Relaxed structures from a DFT study of Sn at the (10-12)[1-210] symmetric tilt grain boundary in hcp Ru

They can include metastable forms and reference structures, such as a clean host or a free molecule. Learned potentials proposed many of the starting structures, and made any amorphous part.

A bicrystal and its third vector (Ru127Sn), relaxed in r2SCAN:
128
Lattice="5.4082 6.3328 0 -5.4082 6.3328 0 0 0 25.4585" pbc="T T T"
Ru 0.001 1.254 0
Ru -2.703 3.845 0
Ru 0 3.845 0
Ru 2.705 3.847 0
Ru -2.703 7.592 0
Ru 0 7.586 0
Ru 2.705 7.587 0
Ru 0.001 10.178 0
Ru -4.055 5.696 1.309
Ru -1.352 5.696 1.309
Ru 1.352 5.695 1.309
Ru 4.057 5.695 1.309
Ru -1.351 2.964 1.951
Ru 1.354 2.963 1.952
Ru -1.353 9.296 1.952
Ru 1.352 9.297 1.951
Ru 0.001 0.967 2.922
Ru -2.704 7.297 2.926
Ru 0 7.301 2.922
Ru 2.705 7.301 2.918
Ru -2.704 4.722 3.443
Ru 0 4.721 3.443
Ru 2.705 4.721 3.443
Ru 0.001 11.054 3.443
Ru -1.353 2.735 4.528
Ru 1.351 2.731 4.535
Ru -1.351 9.064 4.535
Ru 1.353 9.068 4.528
Ru -4.055 6.477 5.024
Ru -1.352 6.477 5.024
Ru 1.352 6.475 5.02
Ru 4.058 6.475 5.02
Ru -2.703 4.455 6.084
Ru -0.001 4.463 6.074
Ru 2.705 4.461 6.071
Ru 0.002 10.795 6.074
Ru -0.001 1.858 6.627
Ru -2.704 8.193 6.624
Ru 0.002 8.19 6.627
Ru 2.704 8.195 6.624
Ru -4.054 6.182 7.675
Ru -1.353 6.182 7.675
Ru 1.349 6.19 7.653
Ru 4.06 6.19 7.653
Ru -1.353 3.593 8.169
Ru 1.354 3.595 8.157
Ru -1.353 9.927 8.157
Ru 1.355 9.926 8.169
Ru 0.014 1.604 9.256
Ru -2.704 7.932 9.261
Ru -0.014 7.936 9.255
Ru 2.705 7.918 9.254
Ru 2.704 5.355 9.726
Ru -2.704 5.349 9.793
Ru 0.007 5.355 9.778
Ru -0.007 11.687 9.778
Ru 1.335 3.332 10.736
Ru -1.335 9.665 10.736
Ru -1.347 3.371 10.767
Ru 1.347 9.703 10.767
Ru 1.324 7.052 11.32
Ru 4.085 7.052 11.321
Ru -4.067 6.948 11.409
Ru -1.339 6.948 11.409
Ru 0.003 2.471 12.73
Ru -0.027 5.041 12.725
Ru -2.703 5.076 12.726
Sn 2.705 5.092 12.73
Ru -2.704 8.779 12.73
Ru -0.002 8.804 12.729
Ru 2.705 8.818 12.729
Ru 0.028 11.374 12.724
Ru -4.069 6.946 14.048
Ru -1.34 6.946 14.048
Ru 1.324 7.05 14.136
Ru 4.086 7.051 14.137
Ru 1.336 3.332 14.723
Ru -1.346 3.371 14.691
Ru -1.334 9.665 14.723
Ru 1.348 9.705 14.692
Ru -2.703 5.35 15.668
Ru 0.008 5.355 15.682
Ru 2.705 5.356 15.734
Ru -0.006 11.688 15.682
Ru 0.015 1.603 16.202
Ru -2.703 7.933 16.195
Ru -0.013 7.936 16.201
Ru 2.705 7.919 16.203
Ru -1.354 3.593 17.289
Ru 1.354 3.594 17.301
Ru -1.353 9.927 17.301
Ru 1.354 9.926 17.289
Ru -4.054 6.184 17.784
Ru -1.352 6.184 17.784
Ru 1.349 6.192 17.806
Ru 4.06 6.192 17.806
Ru 0 1.858 18.833
Ru -2.703 8.193 18.834
Ru 0.002 8.191 18.833
Ru 2.705 8.194 18.835
Ru -2.704 4.455 19.373
Ru -0.001 4.463 19.383
Ru 2.705 4.462 19.386
Ru 0.003 10.796 19.383
Ru -4.055 6.476 20.434
Ru -1.352 6.476 20.434
Ru 1.352 6.474 20.438
Ru 4.058 6.474 20.438
Ru -1.352 2.736 20.93
Ru 1.352 2.732 20.923
Ru -1.35 9.065 20.923
Ru 1.354 9.068 20.93
Ru -2.703 4.722 22.016
Ru 0 4.721 22.016
Ru 2.705 4.721 22.016
Ru 0.001 11.054 22.016
Ru 0.001 0.968 22.535
Ru -2.703 7.298 22.531
Ru 0.001 7.3 22.535
Ru 2.705 7.302 22.539
Ru -1.351 2.964 23.507
Ru 1.354 2.963 23.506
Ru -1.353 9.296 23.506
Ru 1.352 9.297 23.507
Ru -4.055 5.696 24.15
Ru -1.352 5.696 24.15
Ru 1.352 5.695 24.15
Ru 4.057 5.695 24.15

A bicrystal and its third vector (Ru63Sn), relaxed in r2SCAN:
64
Lattice="5.4082 0 0 2.7041 6.3328 0 0 0.0001 25.5392" pbc="T T T"
Ru 2.706 1.26 0.001
Ru 5.41 1.263 0.001
Ru 2.705 3.847 0
Ru 5.41 3.85 0
Ru 4.058 5.702 1.308
Ru 6.762 5.703 1.308
Ru 1.352 2.97 1.953
Ru 4.059 2.97 1.953
Ru 2.706 0.972 2.923
Ru 5.41 0.968 2.924
Ru 2.706 4.725 3.445
Ru 5.41 4.726 3.451
Ru 1.353 2.74 4.534
Ru 4.058 2.74 4.533
Ru 1.351 0.151 5.02
Ru 4.06 0.151 5.02
Ru 2.706 4.456 6.081
Ru 5.41 4.471 6.079
Ru 2.706 1.863 6.629
Ru 5.41 1.863 6.641
Ru 4.052 6.194 7.66
Ru 6.767 6.194 7.66
Ru 4.053 3.602 8.168
Ru 6.766 3.602 8.168
Ru 2.706 1.599 9.275
Ru 5.41 1.597 9.257
Ru 5.41 5.361 9.741
Ru 2.706 5.351 9.793
Ru 4.035 3.349 10.762
Ru 6.784 3.349 10.762
Ru 1.321 0.715 11.339
Ru 4.09 0.716 11.339
Ru 2.705 2.44 12.77
Ru 5.41 2.473 12.77
Ru 2.706 4.998 12.77
Sn 5.41 5.107 12.769
Ru 1.321 0.715 14.201
Ru 4.09 0.715 14.201
Ru 4.036 3.349 14.778
Ru 6.784 3.349 14.778
Ru 2.706 5.351 15.747
Ru 5.41 5.36 15.799
Ru 2.706 1.598 16.265
Ru 5.41 1.596 16.283
Ru 4.053 3.602 17.372
Ru 6.766 3.602 17.372
Ru 4.052 6.194 17.88
Ru 6.767 6.194 17.88
Ru 2.706 1.862 18.911
Ru 5.41 1.863 18.899
Ru 2.706 4.456 19.458
Ru 5.41 4.471 19.461
Ru 1.351 0.151 20.52
Ru 4.06 0.151 20.52
Ru 1.353 2.74 21.006
Ru 4.058 2.74 21.006
Ru 2.706 4.725 22.095
Ru 5.41 4.726 22.089
Ru 2.706 0.972 22.617
Ru 5.41 0.968 22.615
Ru 1.352 2.97 23.587
Ru 4.059 2.97 23.587
Ru 4.058 5.703 24.232
Ru 6.762 5.703 24.232

A bicrystal and its third vector (Ru31Sn), relaxed in r2SCAN:
32
Lattice="2.7041 0 0 0 6.3328 0 0 0 25.7133" pbc="T T T"
Ru 2.704 1.26 0.001
Ru 2.704 3.846 0.001
Ru 1.351 5.705 1.308
Ru 1.351 2.97 1.954
Ru 2.703 0.968 2.925
Ru 2.703 4.722 3.454
Ru 1.351 2.736 4.536
Ru 1.351 0.152 5.016
Ru 2.703 4.462 6.083
Ru 2.703 1.861 6.642
Ru 1.351 6.193 7.662
Ru 1.351 3.602 8.158
Ru 2.703 1.594 9.295
Ru 2.704 5.352 9.757
Ru 1.352 3.337 10.749
Ru 1.352 0.747 11.364
Ru 0 2.466 12.857
Sn 0.001 5.111 12.858
Ru 1.352 0.748 14.352
Ru 1.352 3.339 14.965
Ru 0 5.355 15.959
Ru 2.703 1.597 16.421
Ru 1.352 3.605 17.557
Ru 1.352 6.196 18.054
Ru 2.704 1.864 19.073
Ru 2.704 4.466 19.631
Ru 1.352 0.156 20.699
Ru 1.352 2.739 21.179
Ru 2.704 4.725 22.261
Ru 2.704 0.971 22.791
Ru 1.352 2.972 23.761
Ru 1.352 5.706 24.406
